Relaxed structures: Pmmn TaNi3(100) on Fd-3m LiZn(111)

3 cells of TaNi3(100) on 4 of LiZn(111), with [001] along [10-1]; the film is strained by −1.6% and −4.4% in the plane and +2.3% along its normal. The learned potential PET-MAD placed the film on the substrate, for up to three pairs of terminations. DFT then relaxed up to 6 Å on each side of the interface, with the rest of the substrate held and the rest of the film rigid, and the same atoms of each slab alone.

The interface (32 Li, 54 Ni, 18 Ta and 32 Zn atoms), relaxed in r2SCAN+rVV10:
136
Lattice="4.2967 0 0 0 14.8841 0 0 0 38.4" pbc="T T F"
Li 0 0.005 6.578
Li 2.148 3.726 6.578
Li 0 7.447 6.578
Li 2.148 11.168 6.578
Zn 2.147 1.242 7.774
Zn 4.295 4.963 7.774
Zn 2.147 8.684 7.774
Zn 4.295 12.405 7.774
Zn 4.296 2.482 8.243
Zn 2.148 6.203 8.243
Zn 4.296 9.924 8.243
Zn 2.148 13.645 8.243
Li 0.002 0.002 9.248
Li 2.15 3.722 9.248
Li 0.002 7.444 9.248
Li 2.15 11.165 9.248
Li 2.15 1.242 10.258
Li 0.002 4.963 10.258
Li 2.15 8.684 10.258
Li 0.002 12.405 10.258
Zn 0 2.482 10.966
Zn 2.148 6.203 10.966
Zn 0 9.924 10.966
Zn 2.148 13.645 10.966
Zn 0 0 11.871
Zn 2.148 3.721 11.871
Zn 0 7.442 11.871
Zn 2.148 11.163 11.871
Li 2.148 1.24 12.748
Li 0 4.961 12.748
Li 2.148 8.682 12.748
Li 0 12.403 12.748
Li 0 2.481 13.625
Li 2.148 6.202 13.625
Li 0 9.923 13.625
Li 2.148 13.644 13.625
Zn 0 0 14.502
Zn 2.148 3.721 14.502
Zn 0 7.442 14.502
Zn 2.148 11.163 14.502
Zn 2.155 1.275 15.411
Zn 0.018 4.988 15.368
Zn 2.15 8.719 15.365
Zn 4.274 12.394 15.369
Li 2.16 6.302 16.294
Li 2.1 13.613 16.342
Li 0.012 9.871 16.364
Li 0.042 2.526 16.494
Li 2.157 11.11 16.944
Li 4.231 14.872 16.932
Li 2.194 3.912 17.031
Li 0.033 7.326 17.036
Zn 2.128 1.157 18.093
Zn 0.017 12.357 18.075
Zn 2.141 8.693 18.191
Zn 4.203 4.894 18.748
Zn 2.215 13.576 18.924
Zn 2.048 6.253 18.993
Zn 0.017 9.941 18.99
Zn 4.148 2.339 19.142
Li 2.079 11.252 19.182
Li 0.152 14.8 19.175
Li 1.966 3.436 19.256
Li 4.226 7.492 19.324
Ni 0.61 11.152 21.144
Ni 0.641 13.539 21.098
Ni 0.636 1.25 21.205
Ni 0.626 3.653 21.221
Ni 0.644 6.169 21.178
Ni 2.782 7.395 21.224
Ni 0.621 8.627 21.229
Ni 2.831 12.378 21.172
Ta 2.729 0.003 21.268
Ni 2.824 2.452 21.299
Ta 2.78 4.926 21.312
Ta 2.73 9.849 21.294
Ni 3.531 11.121 23.334
Ta 1.417 12.37 23.308
Ni 3.531 13.623 23.324
Ni 1.312 14.841 23.337
Ni 3.53 1.188 23.383
Ta 1.401 2.444 23.387
Ni 3.525 3.692 23.4
Ni 1.304 4.926 23.369
Ni 3.52 6.159 23.363
Ta 1.393 7.402 23.364
Ni 3.52 8.654 23.357
Ni 1.309 9.893 23.374
Ni 0.609 1.209 25.519
Ni 2.832 2.442 25.527
Ni 0.609 3.674 25.523
Ta 2.728 4.929 25.52
Ni 0.606 6.182 25.511
Ni 2.826 7.41 25.513
Ni 0.606 8.637 25.509
Ta 2.727 9.891 25.508
Ni 0.605 11.148 25.49
Ni 2.82 12.366 25.493
Ni 0.605 13.588 25.486
Ta 2.726 14.84 25.505
Ni 3.524 1.194 27.668
Ta 1.402 2.446 27.662
Ni 3.525 3.695 27.667
Ni 1.304 4.926 27.663
Ni 3.524 6.155 27.668
Ta 1.402 7.407 27.662
Ni 3.525 8.656 27.667
Ni 1.304 9.887 27.663
Ni 3.524 11.117 27.668
Ta 1.402 12.368 27.662
Ni 3.525 13.617 27.667
Ni 1.304 14.849 27.663
Ni 0.62 1.222 29.802
Ni 2.82 2.445 29.816
Ni 0.62 3.667 29.801
Ta 2.736 4.926 29.802
Ni 0.62 6.184 29.802
Ni 2.82 7.407 29.816
Ni 0.62 8.628 29.801
Ta 2.736 9.888 29.802
Ni 0.62 11.145 29.802
Ni 2.82 12.368 29.816
Ni 0.62 13.589 29.801
Ta 2.736 14.849 29.802
Ni 3.514 1.16 31.913
Ta 1.398 2.446 31.879
Ni 3.514 3.732 31.912
Ni 1.339 4.927 31.913
Ni 3.514 6.121 31.913
Ta 1.398 7.407 31.879
Ni 3.514 8.694 31.912
Ni 1.339 9.888 31.913
Ni 3.514 11.082 31.913
Ta 1.398 12.369 31.879
Ni 3.514 13.655 31.912
Ni 1.339 14.849 31.913

The strained slab of Pmmn TaNi3(100) alone (54 Ni and 18 Ta atoms), relaxed in r2SCAN+rVV10:
72
Lattice="4.2967 0 0 0 14.8841 0 0 0 24" pbc="T T F"
Ni 2.779 2.443 6.628
Ni 2.779 7.404 6.628
Ni 2.779 12.366 6.629
Ni 0.615 1.263 6.653
Ni 0.615 3.623 6.653
Ta 2.728 4.924 6.683
Ni 0.615 6.224 6.653
Ni 0.615 8.585 6.653
Ta 2.728 9.885 6.683
Ni 0.615 11.185 6.653
Ni 0.615 13.546 6.653
Ta 2.728 14.847 6.683
Ni 3.491 1.184 8.767
Ta 1.383 2.443 8.767
Ni 3.491 3.702 8.767
Ni 1.288 4.924 8.751
Ni 3.491 6.146 8.767
Ta 1.383 7.404 8.767
Ni 3.491 8.663 8.766
Ni 1.288 9.885 8.751
Ni 3.491 11.107 8.767
Ta 1.383 12.366 8.767
Ni 3.491 13.625 8.767
Ni 1.288 14.846 8.752
Ni 0.581 1.215 10.906
Ni 2.806 2.443 10.921
Ni 0.581 3.671 10.906
Ta 2.704 4.924 10.914
Ni 0.581 6.177 10.906
Ni 2.806 7.404 10.921
Ni 0.581 8.632 10.906
Ta 2.704 9.885 10.914
Ni 0.581 11.138 10.906
Ni 2.806 12.366 10.921
Ni 0.581 13.594 10.906
Ta 2.704 14.846 10.914
Ni 3.503 1.192 13.072
Ta 1.38 2.444 13.066
Ni 3.503 3.693 13.072
Ni 1.283 4.924 13.067
Ni 3.503 6.153 13.072
Ta 1.38 7.405 13.066
Ni 3.503 8.654 13.072
Ni 1.283 9.885 13.067
Ni 3.503 11.115 13.072
Ta 1.38 12.366 13.066
Ni 3.503 13.616 13.072
Ni 1.283 14.847 13.067
Ni 0.598 1.22 15.206
Ni 2.799 2.443 15.221
Ni 0.599 3.665 15.205
Ta 2.714 4.924 15.206
Ni 0.598 6.182 15.206
Ni 2.799 7.404 15.221
Ni 0.599 8.626 15.205
Ta 2.714 9.886 15.206
Ni 0.598 11.143 15.206
Ni 2.799 12.366 15.221
Ni 0.599 13.587 15.205
Ta 2.714 14.847 15.206
Ni 3.493 1.158 17.318
Ta 1.376 2.444 17.284
Ni 3.493 3.73 17.316
Ni 1.318 4.925 17.317
Ni 3.493 6.119 17.318
Ta 1.376 7.405 17.284
Ni 3.493 8.691 17.316
Ni 1.318 9.886 17.317
Ni 3.493 11.08 17.318
Ta 1.376 12.367 17.284
Ni 3.493 13.653 17.316
Ni 1.318 14.847 17.317
